Relaxed surfaces of Ta9W4GaBi4Cs (Pmma)

Miller indices refer to the conventional cell with roughly a = 4.6 Å, b = 4.6 Å, c = 40.1 Å. A slab's termination, or an adsorbate's site, needn't be the most stable one. Unless it was free, the lattice is the bulk crystal's, which may come from another functional.

A (001) slab (8 Bi, 2 Cs, 2 Ga, 18 Ta and 8 W atoms), relaxed in r2SCAN with the first 32 atoms held:
38
Lattice="4.6168 0 0 0 4.618 0 0 0 55.7991" pbc="T T F"
Bi 0 1.155 15.443
Bi 2.308 3.464 15.455
Ta 2.308 1.155 17.493
Ta 0 3.464 17.489
W 0 1.155 18.976
W 2.308 3.464 18.97
Ta 2.308 1.155 20.545
Ta 0 3.464 20.547
Ga 0 1.155 22.228
Ta 2.308 3.464 22.212
Ta 2.308 1.155 23.891
Ta 0 3.464 23.888
W 0 1.155 25.461
W 2.308 3.464 25.455
Ta 2.308 1.155 27.026
Ta 0 3.464 27.014
Ta 0 1.155 28.785
Ta 2.308 3.464 28.774
W 2.308 1.155 30.344
W 0 3.464 30.338
Ta 0 1.155 31.911
Ta 2.308 3.464 31.908
Ta 2.308 1.155 33.587
Ga 0 3.464 33.571
Ta 0 1.155 35.252
Ta 2.308 3.464 35.254
W 2.308 1.155 36.829
W 0 3.464 36.823
Ta 0 1.155 38.31
Ta 2.308 3.464 38.306
Bi 2.308 1.155 40.344
Bi 0 3.464 40.356
Bi 0 1.155 8.53
Bi 2.308 3.464 8.811
Cs 0 3.464 12.027
Cs 0 1.155 43.772
Bi 2.308 1.155 46.989
Bi 0 3.464 47.27
